Relaxed surfaces of HfCu (Cmcm)

Miller indices refer to the conventional cell with roughly a = 3.2 Å, b = 10.3 Å, c = 4.1 Å. A slab's termination, or an adsorbate's site, needn't be the most stable one. Unless it was free, the lattice is the bulk crystal's, which may come from another functional.

A (010) slab (6 Cu and 6 Hf atoms), relaxed in r2SCAN:
12
Lattice="3.23 0 0 0 4.1087 0 0 0 28.2345" pbc="T T F"
Hf 0 1.027 7.669
Cu 1.615 3.082 8.228
Cu 1.615 1.027 9.761
Hf 0 3.082 10.607
Hf 1.615 1.027 12.576
Cu 0 3.082 13.371
Cu 0 1.027 14.864
Hf 1.615 3.082 15.659
Hf 0 1.027 17.627
Cu 1.615 3.082 18.474
Cu 1.615 1.027 20.007
Hf 0 3.082 20.566

A (111) slab (12 Cu and 12 Hf atoms), relaxed in r2SCAN with the first 8 atoms held:
24
Lattice="5.2263 0 0 0.9981 5.2331 0 0 0 28.1882" pbc="T T F"
Cu 2.423 5.184 12.427
Hf 4.038 0.724 12.62
Hf 1.424 2.66 13.105
Cu 4.038 3.434 13.298
Cu 5.653 4.568 14.89
Hf 2.041 0.108 15.084
Hf 4.655 2.044 15.568
Cu 2.041 2.818 15.761
Cu 0.421 1.16 7.452
Hf 3.065 1.882 7.89
Cu 2.932 4.623 8.23
Hf 5.531 3.917 8.317
Hf 0.681 1.34 10.042
Cu 3.288 0.51 10.085
Hf 3.338 3.258 10.598
Cu 5.944 4.035 10.927
Cu 3.746 3.966 17.261
Hf 1.126 4.744 17.591
Hf 2.785 1.429 18.146
Cu 5.404 2.259 18.103
Hf 4.159 4.085 19.871
Cu 1.532 3.379 19.958
Hf 0.401 0.887 20.299
Cu 3.045 1.609 20.736

A (130) slab (14 Cu and 14 Hf atoms), relaxed in r2SCAN:
28
Lattice="4.1087 0 0 0 7.0177 0 0 0 30.0463" pbc="T T F"
Cu 1.027 2.772 7.595
Hf 1.027 5.575 8.039
Hf 3.082 1.171 8.354
Cu 3.082 3.899 8.356
Cu 1.027 0.562 9.926
Hf 1.027 3.331 10.212
Hf 3.082 5.817 10.374
Cu 3.082 1.584 10.974
Cu 1.027 5.381 12.144
Hf 1.027 1.136 12.633
Hf 3.082 3.704 12.803
Cu 3.082 6.469 13.146
Cu 1.027 3.145 14.514
Hf 1.027 5.904 14.909
Hf 3.082 1.441 15.138
Cu 3.082 4.2 15.532
Cu 1.027 0.876 16.901
Hf 1.027 3.641 17.243
Hf 3.082 6.209 17.413
Cu 3.082 1.964 17.902
Cu 1.027 5.761 19.073
Hf 1.027 1.528 19.672
Hf 3.082 4.014 19.834
Cu 3.082 6.784 20.12
Cu 1.027 3.446 21.69
Hf 1.027 6.174 21.693
Hf 3.082 1.77 22.008
Cu 3.082 4.573 22.451

A (001) slab (8 Cu and 8 Hf atoms), relaxed in r2SCAN:
16
Lattice="3.23 0 0 -1.615 5.0767 0 0 0 29.3805" pbc="T T F"
Cu 1.615 0.702 7.504
Hf 1.615 3.475 7.724
Hf 0 1.517 9.54
Cu 0 4.346 9.601
Cu 1.615 0.749 11.622
Hf 1.615 3.533 11.618
Hf 0 1.543 13.666
Cu 0 4.335 13.666
Cu 1.615 0.742 15.715
Hf 1.615 3.534 15.714
Hf 0 1.543 17.763
Cu 0 4.327 17.758
Cu 1.615 0.731 19.78
Hf 1.615 3.56 19.841
Hf 0 1.602 21.657
Cu 0 4.375 21.876
